Relaxed structures: In0.125Al0.0625Ga0.8125As/Al0.0625Ga0.9375As0.75Sb0.25 on GaAs(001)

Each layer is strained to the substrate's lattice, and an alloy is one quasirandom cell.

A superlattice of the two layers (Al4As43Ga41In3Sb5), relaxed in r2SCAN:
96
Lattice="7.9917 0 0 0 7.9917 0 0 0 34.8875" pbc="T T T"
In 7.978 0.005 0.707
Ga 0.008 3.995 0.667
Ga 3.989 4.005 0.702
Ga 4.012 7.982 0.741
As 1.989 3.997 2.134
As 6.001 3.992 2.114
As 2.081 0.002 2.227
As 5.912 0.01 2.242
Al 2.008 2.018 3.6
Ga 5.978 2.028 3.609
Ga 2.006 5.978 3.598
Ga 5.984 5.969 3.568
As 3.991 2.016 5.039
As 7.99 2.004 5.02
As 4.016 5.977 5.003
As 7.969 5.991 4.991
Ga 4.012 4.013 6.436
Ga 7.966 4.013 6.437
Ga 4.015 7.975 6.431
Ga 7.967 7.977 6.434
As 2.005 4.084 7.793
As 1.997 7.903 7.813
As 5.989 0.003 7.904
As 5.975 3.998 7.885
In 2.018 2.012 9.326
Ga 5.972 2.015 9.333
Ga 2.016 5.976 9.31
Ga 5.978 5.983 9.323
As 0.004 5.906 10.701
As 7.898 2.097 10.797
As 3.995 5.992 10.784
As 4.085 1.997 10.884
Ga 4.014 4.019 12.263
Ga 7.968 4.026 12.261
Ga 4.009 7.966 12.26
In 7.99 7.97 12.256
As 1.997 3.999 13.676
As 5.989 4.024 13.722
As 2.096 0 13.77
As 5.905 7.971 13.769
Al 2.015 2.021 15.141
Ga 5.97 1.998 15.132
Ga 2.016 5.973 15.147
Ga 5.975 5.999 15.174
As 7.984 1.978 16.538
As 3.998 2.003 16.584
As 0.001 6.014 16.555
As 3.995 5.992 16.6
Ga 7.92 3.994 17.927
Al 0.01 0.002 18.012
Ga 3.986 0.003 18.033
Ga 4.067 3.994 17.985
As 6.01 3.999 19.433
As 6.003 7.988 19.425
As 1.988 0.002 19.487
Sb 1.982 3.998 19.495
Ga 6.006 1.992 20.844
Ga 5.995 5.998 20.858
Ga 1.986 1.912 21.006
Ga 1.993 6.086 21.015
As 4.052 1.98 22.313
As 7.935 1.98 22.363
As 4.049 6.007 22.355
As 7.934 6.011 22.364
Ga 4.077 3.969 23.74
Ga 4.096 0.022 23.761
Ga 7.899 3.996 23.779
Ga 7.882 7.99 23.797
Sb 2.009 0.017 25.299
As 5.973 0.017 25.284
Sb 2.012 3.972 25.303
As 5.97 3.972 25.281
Ga 5.931 6.003 26.667
Ga 5.988 1.978 26.756
Ga 2.108 5.992 26.884
Ga 1.991 1.993 26.963
As 4.052 1.971 28.277
As 7.926 1.964 28.297
As 4.083 6.021 28.273
Sb 7.947 6.009 28.295
Ga 4.112 3.995 29.639
Ga 4.036 0.004 29.768
Ga 7.87 3.896 29.767
Al 7.972 0.094 29.872
As 2.03 0.022 31.231
Sb 2.041 3.982 31.174
As 5.943 3.975 31.236
As 5.975 0.018 31.279
Ga 2.054 1.939 32.742
Ga 5.942 2.012 32.701
Ga 5.969 5.977 32.663
Ga 2.022 6.061 32.709
As 7.987 2.075 34.052
As 7.982 5.922 34.056
As 4.006 1.98 34.205
As 4.006 6.011 34.16
